Relaxed structures: F-43m BeSe(110) on Pna21 CdP2(100)

3 cells of BeSe(110) on 2 of CdP2(100), with [001] along [001]; the film is strained by +0.3% and −1.2% in the plane and +0.2% along its normal. The learned potential PET-MAD placed the film on the substrate, for up to three pairs of terminations. DFT then relaxed up to 6 Å on each side of the interface, with the rest of the substrate held and the rest of the film rigid, and the same atoms of each slab alone.

The interface (30 Be, 16 Cd, 32 P and 30 Se atoms), relaxed in r2SCAN+rVV10:
108
Lattice="5.1701 0 0 0 10.8047 0 0 0 50.4" pbc="T T F"
P 4.522 2.499 7.152
P 4.522 7.901 7.152
Cd 2.795 0.645 7.437
Cd 2.795 6.047 7.437
P 3.411 3.843 8.444
P 3.411 9.245 8.444
P 0.71 1.497 8.596
P 0.71 6.899 8.596
P 1.788 3.017 9.703
P 1.788 8.42 9.703
Cd 0.014 4.845 10.043
Cd 0.014 10.248 10.043
Cd 2.588 2.16 11.936
Cd 2.588 7.562 11.936
P 4.375 0.318 12.271
P 4.375 5.72 12.271
P 3.357 4.176 13.395
P 3.357 9.579 13.395
P 0.772 1.226 13.519
P 0.772 6.628 13.519
P 1.79 5.085 14.643
P 1.79 10.487 14.643
Cd 0.003 3.242 14.978
Cd 0.003 8.645 14.978
Cd 2.588 0.541 16.896
Cd 2.588 5.944 16.896
P 4.375 2.384 17.231
P 4.375 7.786 17.231
P 3.357 3.927 18.354
P 3.357 9.33 18.354
P 0.772 1.475 18.479
P 0.772 6.878 18.479
P 1.79 3.019 19.602
P 1.79 8.421 19.602
Cd 0.003 4.861 19.938
Cd 0.003 10.264 19.938
Cd 2.668 7.516 21.769
Cd 2.585 2.189 21.887
P 4.431 0.399 22.215
P 4.414 5.686 22.167
P 3.314 9.608 23.153
P 3.351 4.221 23.341
P 0.851 6.604 23.333
P 0.87 1.188 23.544
Cd 5.147 8.576 24.576
P 1.803 10.315 24.593
P 1.867 5.229 24.659
Cd 0.105 3.289 24.777
Be 2.658 6.139 26.589
Se 4.056 0.939 26.747
Se 3.766 8.097 26.727
Be 2.639 10.083 26.678
Se 4.021 4.441 26.919
Be 2.967 2.645 27.321
Se 1.353 6.305 28.485
Be 5.166 8.094 28.493
Se 1.322 9.9 28.508
Be 0.033 0.866 28.611
Se 1.328 2.68 28.677
Be 0.1 4.529 28.692
Se 3.922 0.874 30.427
Se 3.924 4.511 30.447
Be 2.619 6.32 30.365
Se 3.939 8.098 30.378
Be 2.608 9.88 30.366
Be 2.66 2.686 30.461
Be 0.045 0.892 32.227
Se 1.344 2.694 32.227
Be 0.045 4.494 32.227
Se 1.344 6.296 32.227
Be 0.045 8.095 32.227
Se 1.344 9.897 32.227
Se 3.929 0.893 34.054
Be 2.63 2.693 34.053
Se 3.929 4.495 34.054
Be 2.63 6.294 34.053
Se 3.929 8.097 34.054
Be 2.63 9.896 34.053
Be 0.045 0.892 35.88
Se 1.344 2.694 35.88
Be 0.045 4.494 35.88
Se 1.344 6.296 35.88
Be 0.045 8.095 35.88
Se 1.344 9.897 35.88
Se 3.929 0.893 37.706
Be 2.63 2.693 37.706
Se 3.929 4.495 37.706
Be 2.63 6.294 37.706
Se 3.929 8.097 37.706
Be 2.63 9.896 37.706
Be 0.051 0.892 39.506
Se 1.353 2.693 39.53
Be 0.051 4.493 39.506
Se 1.353 6.294 39.53
Be 0.051 8.095 39.506
Se 1.353 9.896 39.53
Se 3.926 0.891 41.336
Se 3.926 4.492 41.336
Se 3.926 8.094 41.336
Be 2.621 2.691 41.4
Be 2.621 6.293 41.4
Be 2.621 9.895 41.4
Be 0.417 0.889 42.729
Be 0.417 4.49 42.729
Be 0.417 8.092 42.729
Se 1.43 2.69 43.281
Se 1.43 6.291 43.281
Se 1.43 9.893 43.281

The strained slab of F-43m BeSe(110) alone (30 Be and 30 Se atoms), relaxed in r2SCAN+rVV10:
60
Lattice="5.1701 0 0 0 10.8047 0 0 0 30.24" pbc="T T F"
Se 4.018 0.888 6.797
Se 4.018 4.49 6.797
Se 4.018 8.091 6.797
Be 2.995 2.689 7.344
Be 2.995 6.291 7.344
Be 2.995 9.892 7.344
Be 0.049 0.889 8.674
Se 1.351 2.689 8.746
Be 0.049 4.49 8.674
Se 1.351 6.291 8.746
Be 0.049 8.092 8.674
Se 1.351 9.893 8.746
Se 3.952 0.889 10.551
Be 2.647 2.69 10.578
Se 3.953 4.49 10.551
Be 2.647 6.291 10.578
Se 3.952 8.092 10.551
Be 2.647 9.893 10.578
Be 0.056 0.888 12.381
Se 1.355 2.69 12.381
Be 0.056 4.489 12.381
Se 1.355 6.292 12.381
Be 0.056 8.091 12.381
Se 1.355 9.893 12.381
Se 3.94 0.889 14.208
Be 2.641 2.689 14.208
Se 3.94 4.491 14.208
Be 2.641 6.29 14.208
Se 3.94 8.092 14.208
Be 2.641 9.892 14.208
Be 0.056 0.888 16.034
Se 1.355 2.69 16.034
Be 0.056 4.489 16.034
Se 1.355 6.292 16.034
Be 0.056 8.091 16.034
Se 1.355 9.893 16.034
Se 3.94 0.889 17.86
Be 2.641 2.689 17.86
Se 3.94 4.491 17.86
Be 2.641 6.29 17.86
Se 3.94 8.092 17.86
Be 2.641 9.892 17.86
Be 0.063 0.887 19.661
Se 1.364 2.689 19.684
Be 0.063 4.489 19.661
Se 1.364 6.29 19.684
Be 0.063 8.091 19.661
Se 1.364 9.892 19.684
Se 3.937 0.887 21.491
Se 3.937 4.488 21.491
Se 3.937 8.09 21.491
Be 2.632 2.687 21.554
Be 2.632 6.289 21.554
Be 2.632 9.89 21.554
Be 0.428 0.885 22.884
Be 0.428 4.486 22.884
Be 0.428 8.088 22.884
Se 1.442 2.685 23.435
Se 1.442 6.287 23.435
Se 1.442 9.889 23.435
